Relaxed surfaces of La2Ni2Au (Cmmm)

Miller indices refer to the conventional cell with roughly a = 4.0 Å, b = 14.1 Å, c = 3.9 Å. A slab's termination, or an adsorbate's site, needn't be the most stable one. Unless it was free, the lattice is the bulk crystal's, which may come from another functional.

A (010) slab with Cl added as an adsorbate (Au4ClLa8Ni8), relaxed in r2SCAN with the first 15 atoms held:
21
Lattice="5.5445 0 0 0.1332 5.5429 0 0 0 29.594" pbc="T T F"
Au 2.772 0 6.829
La 0 0 8.344
La 2.839 2.771 8.344
Ni 0.067 2.771 9.395
Ni 2.772 0 9.547
Ni 4.216 1.409 10.794
Ni 1.462 4.134 10.794
La 1.424 1.381 11.735
La 4.254 4.162 11.735
Au 4.2 1.394 13.547
Au 1.478 4.149 13.547
La 1.424 1.381 15.359
La 4.254 4.162 15.359
Ni 4.216 1.409 16.3
Ni 1.462 4.134 16.3
Ni 2.769 0.007 17.581
Ni 0.07 2.772 17.596
La 2.838 2.774 18.794
La 5.677 5.542 18.793
Au 2.77 0.001 20.323
Cl 5.607 2.765 20.264

A (010) slab with OH added as an adsorbate (Au4HLa8Ni8O), relaxed in r2SCAN with the first 15 atoms held:
22
Lattice="5.5445 0 0 0.1332 5.5429 0 0 0 29.594" pbc="T T F"
Au 2.772 0 6.829
La 0 0 8.344
La 2.839 2.771 8.344
Ni 0.067 2.771 9.395
Ni 2.772 0 9.547
Ni 4.216 1.409 10.794
Ni 1.462 4.134 10.794
La 1.424 1.381 11.735
La 4.254 4.162 11.735
Au 4.2 1.394 13.547
Au 1.478 4.149 13.547
La 1.424 1.381 15.359
La 4.254 4.162 15.359
Ni 4.216 1.409 16.3
Ni 1.462 4.134 16.3
Ni 2.893 5.534 17.595
Ni 0.116 2.825 17.657
La 5.47 0 18.797
La 2.833 2.703 18.796
O 5.176 2.353 19.67
Au 2.759 5.408 20.318
H 5.477 2.647 20.542

A (010) slab with OH added as an adsorbate (Au4HLa8Ni8O), relaxed in r2SCAN with the first 15 atoms held:
22
Lattice="5.5445 0 0 0.1332 5.5429 0 0 0 29.594" pbc="T T F"
Au 2.772 0 6.829
La 0 0 8.344
La 2.839 2.771 8.344
Ni 0.067 2.771 9.395
Ni 2.772 0 9.547
Ni 4.216 1.409 10.794
Ni 1.462 4.134 10.794
La 1.424 1.381 11.735
La 4.254 4.162 11.735
Au 4.2 1.394 13.547
Au 1.478 4.149 13.547
La 1.424 1.381 15.359
La 4.254 4.162 15.359
Ni 4.216 1.409 16.3
Ni 1.462 4.134 16.3
Ni 2.76 0.012 17.603
Ni 5.572 2.811 17.624
La 0.048 0.048 18.802
La 2.789 2.724 18.802
O 0.465 2.364 19.7
Au 3.056 5.387 20.331
H 0.181 2.657 20.577

A (010) slab with OH added as an adsorbate (Au4HLa8Ni8O), relaxed in r2SCAN with the first 15 atoms held:
22
Lattice="5.5445 0 0 0.1332 5.5429 0 0 0 29.594" pbc="T T F"
Au 2.772 0 6.829
La 0 0 8.344
La 2.839 2.771 8.344
Ni 0.067 2.771 9.395
Ni 2.772 0 9.547
Ni 4.216 1.409 10.794
Ni 1.462 4.134 10.794
La 1.424 1.381 11.735
La 4.254 4.162 11.735
Au 4.2 1.394 13.547
Au 1.478 4.149 13.547
La 1.424 1.381 15.359
La 4.254 4.162 15.359
Ni 4.216 1.409 16.3
Ni 1.462 4.134 16.3
Ni 5.59 2.744 17.541
Ni 2.783 0.013 17.612
La 2.809 2.848 18.828
La 0.21 5.508 18.827
O 0.65 3.335 19.949
Au 2.938 0.162 20.347
H 0.504 3.187 20.893

A (010) slab with OH added as an adsorbate (Au4HLa8Ni8O), relaxed in r2SCAN with the first 15 atoms held:
22
Lattice="5.5445 0 0 0.1332 5.5429 0 0 0 29.594" pbc="T T F"
Au 2.772 0 6.829
La 0 0 8.344
La 2.839 2.771 8.344
Ni 0.067 2.771 9.395
Ni 2.772 0 9.547
Ni 4.216 1.409 10.794
Ni 1.462 4.134 10.794
La 1.424 1.381 11.735
La 4.254 4.162 11.735
Au 4.2 1.394 13.547
Au 1.478 4.149 13.547
La 1.424 1.381 15.359
La 4.254 4.162 15.359
Ni 4.216 1.409 16.3
Ni 1.462 4.134 16.3
Ni 0.12 2.717 17.517
Ni 2.922 5.526 17.591
La 2.969 2.821 18.839
La 5.624 5.413 18.84
O 4.798 3.603 20.246
Au 2.556 0.22 20.328
H 4.772 3.63 21.209
